Relaxed point defects in As2Se3 (Pna21)

Each is one defect in a periodic cell, named by the atoms that it adds and removes. Nearby atoms may have rearranged, and its site needn't be the most stable one. Unless it was free, the lattice is the bulk crystal's, which may come from another functional.

One Se vacancy (As24Se35), relaxed in r2SCAN+rVV10:
59
Lattice="8.8743 -6.1653 0 0 -6.1653 10.2224 -8.8743 -6.1653 -10.2224" pbc="T T T"
Se -5.604 -8.627 -9.115
Se -7.014 -5.272 -7.727
Se -2.648 -10.061 -7.595
As -4.752 -9.087 -6.893
As -0.182 -12.398 -6.826
Se -8.029 -8.362 -6.299
Se 0.804 -8.339 -6.28
Se -3.783 -6.966 -6.225
Se -3.37 -9.94 -3.962
Se 1.231 -5.616 -3.904
Se 1.264 -11.722 -3.846
Se -3.26 -3.706 -3.839
As -1.115 -9.213 -3.456
As 3.424 -6.438 -3.356
As -0.98 -15.29 -3.341
As -5.428 -12.551 -3.3
As -5.422 -6.352 -3.177
Se -1.878 -7.012 -2.83
Se -1.841 -13.152 -2.621
Se -6.323 -8.475 -2.508
Se 2.576 -8.529 -2.545
As 0.156 -6.194 -1.795
As 0.185 -12.177 -1.71
As -4.24 -9.455 -1.741
As 4.64 -9.424 -1.633
Se -0.868 -10.057 -1.206
Se 3.719 -5.446 -1.18
Se -0.797 -16.256 -1.133
Se -5.188 -11.578 -1.095
Se -0.733 -4.072 -1.116
Se 3.669 -11.535 -0.976
Se 3.248 -14.677 1.164
Se -1.315 -12.91 1.245
Se 3.188 -8.548 1.243
Se 7.672 -6.665 1.219
As 0.944 -2.998 1.645
As 1.032 -15.469 1.737
As -3.509 -12.082 1.831
As 0.938 -9.266 1.785
As 5.429 -6.021 1.85
Se 6.411 -10.061 1.854
As -2.336 -6.342 1.857
Se 1.464 -5.319 2.066
Se 1.736 -11.392 2.59
Se -2.602 -9.985 2.631
As 4.462 -9.347 3.168
As -4.647 -8.902 3.346
As -0.306 -12.418 3.411
As -0.401 -6.031 3.449
Se 5.246 -12.937 3.833
Se 0.553 -8.204 3.927
Se 5.325 -7.232 3.958
Se 5.697 -9.945 6.284
Se 1.242 -5.583 6.349
As -1.021 -9.162 6.941
Se 2.598 -8.532 7.614
Se 7.079 -13.2 7.747
As 4.674 -9.473 8.453
As 0.274 -6.028 8.534

One Se vacancy (As24Se35, charge -2), loosely relaxed in r2SCAN+rVV10:
59
Lattice="8.8743 -6.1653 0 0 -6.1653 10.2224 -8.8743 -6.1653 -10.2224" pbc="T T T"
Se -5.402 -8.877 -8.914
Se -6.502 -5.453 -7.997
Se -2.345 -10.042 -7.387
As 0.415 -12.277 -6.978
As -4.468 -9.135 -6.679
Se -7.935 -8.4 -6.189
Se -3.401 -7.026 -6.235
Se 1.105 -5.716 -3.951
Se -3.266 -3.748 -3.998
Se 1.021 -11.794 -3.879
Se -3.248 -9.952 -3.821
As -5.6 -6.339 -3.461
As -5.547 -12.486 -3.371
As -1.059 -15.317 -3.281
As -1.053 -9.126 -3.266
As 3.341 -6.381 -3.307
Se -6.368 -8.498 -2.694
Se -1.958 -13.2 -2.569
Se 2.555 -8.54 -2.591
Se -1.921 -7.028 -2.463
As 4.648 -9.494 -1.794
As -4.359 -9.418 -1.69
As 0.161 -6.054 -1.722
As 0.075 -12.275 -1.602
Se 3.668 -11.62 -1.238
Se -0.84 -3.928 -1.157
Se -0.834 -16.28 -1.07
Se -5.341 -11.552 -1.149
Se -0.884 -10.122 -1.072
Se 3.54 -5.36 -1.116
Se -1.223 -13.126 0.946
Se 2.903 -14.509 1.032
Se 3.37 -8.401 1.161
Se 7.938 -6.754 1.233
Se -1.305 -6.803 1.274
As 1.074 -9.1 1.631
As -3.387 -12.132 1.769
As 5.322 -12.148 1.812
Se 1.906 -11.336 1.908
As 5.767 -5.941 1.856
As 1.17 -3.241 1.887
Se -2.594 -10.075 2.412
Se 6.311 -10.042 2.492
As 1.095 -14.851 2.588
Se 1.803 -5.424 2.67
As 0.104 -12.552 2.884
As 3.579 -15.172 3.213
As 4.29 -9.031 3.321
As -0.304 -6.336 3.435
Se 0.808 -8.445 3.926
Se 4.802 -13.025 3.955
Se 5.38 -6.988 3.997
Se 5.621 -9.99 6.318
Se 1.089 -5.582 6.312
As -1.078 -9.121 6.858
Se 2.543 -8.487 7.559
Se 6.963 -13.173 7.651
As 4.585 -9.444 8.457
As 0.151 -6.067 8.528

One Se vacancy (As24Se35, charge -1, atomic moments summing to 0.5 μB), loosely relaxed in r2SCAN+rVV10:
59
Lattice="8.8743 -6.1653 0 0 -6.1653 10.2224 -8.8743 -6.1653 -10.2224" pbc="T T T"
Se -5.632 -8.483 -9.1
Se -7.091 -5.241 -7.743
Se -2.705 -10.031 -7.604
As -0.261 -12.382 -6.863
As -4.786 -9.003 -6.89
Se -8.097 -8.336 -6.339
Se 0.737 -8.29 -6.28
Se -3.803 -6.898 -6.194
Se -3.356 -9.957 -3.943
Se -3.205 -3.775 -3.889
Se 1.238 -11.791 -3.819
As -1.08 -9.277 -3.439
As -1.031 -15.331 -3.338
As -5.401 -12.619 -3.226
As -5.426 -6.39 -3.181
Se -1.791 -7.057 -2.835
Se 2.634 -8.591 -2.684
Se -1.852 -13.197 -2.563
Se -6.319 -8.518 -2.529
As 0.234 -6.213 -1.79
As 0.186 -12.233 -1.668
As -4.229 -9.452 -1.723
As 4.673 -9.467 -1.696
Se -0.855 -10.102 -1.179
Se -0.75 -4.118 -1.162
Se -0.805 -16.303 -1.136
Se -5.162 -11.568 -1.051
Se 3.735 -5.502 -1.095
Se 3.708 -11.568 -0.993
Se 3.203 -14.652 1.193
Se 3.2 -8.573 1.198
Se 7.562 -6.662 1.211
Se -1.402 -12.888 1.265
As 0.934 -2.984 1.61
As 0.988 -15.419 1.739
Se 6.475 -10.068 1.796
As 0.928 -9.192 1.793
As -2.189 -6.291 1.758
As -3.547 -11.962 1.878
As 5.32 -5.995 1.888
Se 1.534 -5.268 2.085
Se 1.68 -11.357 2.54
Se -2.605 -9.884 2.658
As 4.47 -9.354 3.138
As -0.35 -12.359 3.405
As -4.683 -8.81 3.42
As -0.384 -5.976 3.439
Se 5.129 -12.853 3.801
Se 0.626 -8.13 3.933
Se 5.269 -7.225 3.983
Se 1.33 -11.798 6.294
Se 5.623 -9.938 6.332
Se 1.297 -5.617 6.384
As 3.508 -12.63 6.833
As -0.967 -9.215 6.872
Se -1.772 -7.085 7.667
Se 2.583 -8.557 7.753
As 0.256 -6.077 8.539
As 4.66 -9.541 8.567

One Se vacancy (As24Se35, charge +2), relaxed in r2SCAN+rVV10:
59
Lattice="8.8743 -6.1653 0 0 -6.1653 10.2224 -8.8743 -6.1653 -10.2224" pbc="T T T"
Se -5.551 -8.575 -9.087
Se -2.518 -10.043 -7.72
Se -7.034 -5.351 -7.704
As -0.216 -12.527 -6.926
As -4.583 -9.053 -6.897
Se -8.037 -8.479 -6.332
Se 0.844 -8.347 -6.253
Se -3.643 -6.912 -6.281
Se -3.522 -3.786 -4.025
Se 0.939 -11.747 -3.897
Se -3.316 -9.856 -3.946
Se 1.129 -5.528 -3.868
As -5.667 -6.287 -3.367
As -1.14 -15.168 -3.33
As -5.311 -12.644 -3.284
As -1.108 -9.063 -3.301
As 3.29 -6.404 -3.303
Se -6.424 -8.442 -2.612
Se -1.985 -6.926 -2.57
Se 2.421 -8.49 -2.532
Se -2.022 -13.181 -2.311
As -4.339 -9.356 -1.802
As 4.525 -9.438 -1.8
As 0.088 -12.137 -1.651
As 0.055 -5.948 -1.723
Se -0.799 -16.422 -1.276
Se -0.947 -3.78 -1.28
Se -5.42 -11.469 -1.213
Se 3.531 -11.54 -1.152
Se -0.954 -10.027 -1.086
Se 3.634 -5.473 -1.107
Se -5.676 -8.628 1.118
Se 7.629 -6.831 1.116
Se -1.204 -12.886 1.233
Se 3.435 -8.664 1.194
As 1.108 -3.214 1.686
As 0.987 -15.545 1.78
As -3.376 -12.018 1.781
As 5.462 -5.999 1.802
As 1.181 -9.248 1.874
Se 6.578 -10.092 2.204
As -2.232 -6.24 2.358
Se 1.849 -5.461 2.382
Se 1.866 -11.461 2.5
Se -2.522 -9.877 2.584
As 4.49 -9.247 3.31
As -4.665 -9.014 3.285
As -0.194 -12.4 3.4
Se 4.909 -12.867 3.817
Se 5.389 -7.128 3.978
As 0.313 -6.247 4.042
Se 1.205 -8.463 4.192
Se 1.418 -5.333 6.173
Se 5.579 -9.923 6.313
As -1.228 -9.329 6.628
Se -1.873 -6.991 6.92
Se 2.541 -8.49 7.787
As 0.034 -6.177 8.143
As 4.621 -9.517 8.54

One Se vacancy (As24Se35, charge +2), relaxed in HSE06:
59
Lattice="8.8743 -6.1653 0 0 -6.1653 10.2224 -8.8743 -6.1653 -10.2224" pbc="T T T"
Se -5.557 -8.632 -9.065
Se -2.544 -10.078 -7.674
Se -7.048 -5.307 -7.691
As -0.212 -12.501 -6.922
As -4.595 -9.064 -6.889
Se -8.023 -8.426 -6.323
Se 0.867 -8.305 -6.284
Se -3.634 -6.941 -6.291
Se -3.525 -3.772 -4.014
Se 0.964 -11.757 -3.887
Se -3.316 -9.828 -3.931
Se 1.101 -5.556 -3.861
As -5.658 -6.278 -3.351
As -1.134 -15.207 -3.332
As -5.32 -12.611 -3.328
As -1.111 -9.082 -3.276
As 3.278 -6.382 -3.302
Se -6.408 -8.424 -2.599
Se 2.438 -8.453 -2.494
Se -1.969 -6.97 -2.509
Se -1.986 -13.214 -2.336
As -4.34 -9.362 -1.807
As 4.533 -9.423 -1.807
As 0.102 -12.168 -1.675
As 0.066 -5.96 -1.727
Se -0.817 -16.452 -1.295
Se -5.425 -11.466 -1.265
Se -0.956 -3.814 -1.297
Se 3.519 -11.503 -1.169
Se -0.967 -10.088 -1.106
Se 3.606 -5.401 -1.148
Se -5.669 -8.672 1.116
Se 7.664 -6.8 1.139
Se -1.205 -12.861 1.234
Se 3.416 -8.652 1.204
As 1.104 -3.208 1.735
As 0.989 -15.517 1.78
As -3.391 -12.049 1.791
As 5.484 -6.025 1.81
As 1.186 -9.22 1.908
Se 6.534 -10.127 2.184
As -2.252 -6.246 2.389
Se 1.843 -11.43 2.518
Se 1.886 -5.408 2.469
Se -2.556 -9.911 2.578
As 4.487 -9.256 3.282
As -4.682 -9.035 3.27
As -0.205 -12.389 3.379
Se 4.866 -12.877 3.776
Se 5.408 -7.16 3.946
As 0.337 -6.257 4.058
Se 1.261 -8.448 4.208
Se 1.398 -5.349 6.158
Se 5.575 -9.904 6.299
As -1.238 -9.351 6.636
Se -1.861 -7.024 6.929
Se 2.56 -8.448 7.75
As 0.039 -6.185 8.11
As 4.624 -9.48 8.489

One Se vacancy (As24Se35), loosely relaxed in HSE06:
59
Lattice="8.8743 -6.1653 0 0 -6.1653 10.2224 -8.8743 -6.1653 -10.2224" pbc="T T T"
Se -5.612 -8.657 -9.098
Se -7.034 -5.234 -7.702
Se -2.689 -10.104 -7.56
As -4.776 -9.101 -6.887
As -0.188 -12.384 -6.842
Se -8.021 -8.332 -6.342
Se 0.828 -8.286 -6.303
Se -3.772 -7.004 -6.255
Se -3.367 -9.924 -3.938
Se 1.227 -5.622 -3.894
Se 1.25 -11.738 -3.844
Se -3.258 -3.701 -3.811
As -1.114 -9.238 -3.437
As -0.983 -15.33 -3.333
As -5.43 -12.531 -3.299
As -5.433 -6.333 -3.188
Se -1.857 -7.05 -2.801
Se -1.812 -13.199 -2.615
Se 2.605 -8.494 -2.532
Se -6.292 -8.447 -2.486
As 0.171 -6.21 -1.813
As 0.193 -12.205 -1.729
As -4.225 -9.443 -1.739
As 4.647 -9.415 -1.642
Se -0.81 -16.305 -1.153
Se -0.882 -10.112 -1.222
Se 3.712 -5.405 -1.201
Se -5.202 -11.551 -1.126
Se -0.747 -4.103 -1.14
Se 3.648 -11.509 -1.02
Se 3.201 -8.581 1.247
Se -5.604 -8.532 1.179
Se 7.677 -6.647 1.228
Se -1.31 -12.892 1.254
As 0.945 -2.978 1.633
As 1.052 -15.437 1.75
As -3.507 -12.102 1.834
As 0.937 -9.226 1.789
Se 6.424 -10.072 1.871
As -2.32 -6.329 1.875
As 5.437 -6.056 1.858
Se 1.402 -5.295 2.064
Se 1.691 -11.335 2.614
Se -2.63 -10.01 2.632
As 4.489 -9.364 3.142
As -4.646 -8.909 3.349
As -0.318 -12.4 3.399
As -0.427 -6.004 3.466
Se 5.25 -12.954 3.831
Se 0.527 -8.17 3.904
Se 5.334 -7.258 3.938
Se 5.687 -9.924 6.29
Se 1.237 -5.592 6.372
As 3.428 -12.576 6.873
As -1.021 -9.191 6.951
Se 2.629 -8.502 7.621
Se 7.101 -13.231 7.738
As 4.685 -9.457 8.437
As 0.273 -6.054 8.521

One Se vacancy (As24Se35, charge -1, atomic moments summing to 0.5 μB), relaxed in HSE06:
59
Lattice="8.8743 -6.1653 0 0 -6.1653 10.2224 -8.8743 -6.1653 -10.2224" pbc="T T T"
Se -5.641 -8.526 -9.081
Se 1.758 -11.373 -7.709
Se -2.744 -10.07 -7.56
As -0.269 -12.37 -6.868
As -4.815 -9.031 -6.882
Se -8.09 -8.307 -6.366
Se 0.766 -8.248 -6.311
Se -3.802 -6.946 -6.224
Se -3.354 -9.937 -3.917
Se 1.306 -5.635 -3.9
Se -3.214 -3.767 -3.865
Se 1.227 -11.796 -3.82
As -1.084 -9.295 -3.425
As -1.031 -15.367 -3.334
As -5.4 -12.596 -3.224
As -5.436 -6.363 -3.195
Se -1.779 -7.093 -2.799
Se 2.658 -8.547 -2.657
Se -1.818 -13.238 -2.565
Se -6.283 -8.486 -2.51
As 0.236 -6.224 -1.798
As 0.198 -12.257 -1.69
As 4.681 -9.454 -1.704
As -4.217 -9.446 -1.719
Se -0.821 -16.354 -1.163
Se -0.865 -10.153 -1.202
Se -0.769 -4.143 -1.177
Se -5.177 -11.551 -1.077
Se 3.717 -5.47 -1.135
Se 3.685 -11.537 -1.034
Se 3.22 -14.687 1.203
Se 3.213 -8.609 1.217
Se 7.578 -6.632 1.216
Se -1.389 -12.867 1.269
As 0.929 -2.972 1.614
As 1.002 -15.4 1.74
Se 6.512 -10.057 1.798
As 0.925 -9.168 1.783
As -2.165 -6.26 1.76
As -3.546 -11.993 1.887
As 5.34 -6.027 1.892
Se 1.507 -5.24 2.113
Se 1.649 -11.309 2.555
Se -2.641 -9.92 2.679
As 4.508 -9.376 3.114
As -0.349 -12.345 3.386
As -4.686 -8.818 3.416
As -0.401 -5.95 3.445
Se 5.123 -12.865 3.788
Se 0.602 -8.102 3.901
Se 5.262 -7.249 3.958
Se 5.615 -9.913 6.343
Se 1.289 -5.634 6.395
As 3.505 -12.594 6.85
As -0.979 -9.244 6.887
Se -1.751 -7.115 7.665
Se 2.616 -8.528 7.756
As 4.674 -9.519 8.545
As 0.261 -6.104 8.519

One Se vacancy (As24Se35, charge -2), relaxed in HSE06:
59
Lattice="8.8743 -6.1653 0 0 -6.1653 10.2224 -8.8743 -6.1653 -10.2224" pbc="T T T"
Se -5.653 -8.605 -9.128
Se -2.594 -10.114 -7.686
Se -7.088 -5.273 -7.648
As -4.743 -9.159 -7.042
As -0.273 -12.493 -6.872
Se -8.196 -8.46 -6.34
Se -3.811 -7.055 -6.27
Se -3.367 -3.65 -3.961
Se -3.338 -9.869 -3.948
Se 1.18 -11.688 -3.847
As -1.077 -9.224 -3.441
As -1.219 -15.311 -3.336
As -5.471 -6.264 -3.294
As -5.512 -12.513 -3.22
As 3.577 -6.367 -3.078
Se -1.784 -6.98 -2.956
Se -6.315 -8.407 -2.66
Se -1.884 -13.118 -2.596
Se 2.705 -8.414 -2.185
As 0.194 -6.073 -1.931
As -4.262 -9.325 -1.792
As 0.149 -12.168 -1.707
As 4.805 -9.487 -1.65
Se -0.782 -3.942 -1.446
Se -0.868 -10.04 -1.195
Se -0.919 -16.263 -1.146
Se 3.734 -11.561 -1.087
Se -5.236 -11.406 -1.11
Se 3.582 -5.266 -0.944
Se 3.099 -14.705 1.081
Se -1.539 -12.949 1.135
Se 3.694 -8.817 1.235
Se 7.641 -6.801 1.189
As 0.931 -15.519 1.748
As -3.702 -12.142 1.824
As -2.031 -6.513 1.827
As 0.356 -3.45 1.769
Se 1.536 -11.312 1.915
As 5.43 -6.101 1.904
Se -2.027 -4.098 1.862
As 1.267 -8.825 2.098
Se 1.368 -5.547 2.398
Se -2.746 -10.017 2.559
As -0.294 -12.257 3.088
As -4.736 -8.853 3.231
As 4.389 -9.217 3.473
As -0.365 -6.765 3.546
Se 5.23 -12.945 3.621
Se 0.719 -14.331 3.815
Se 5.458 -7.105 4.066
Se 2.132 -8.505 4.258
Se 1.449 -11.789 6.307
Se 1.175 -5.573 6.361
Se 5.383 -9.732 6.478
As -1.128 -9.046 6.638
Se 6.995 -13.148 7.615
Se 2.502 -8.352 7.978
As 0.154 -6.002 8.492
As 4.56 -9.28 8.833
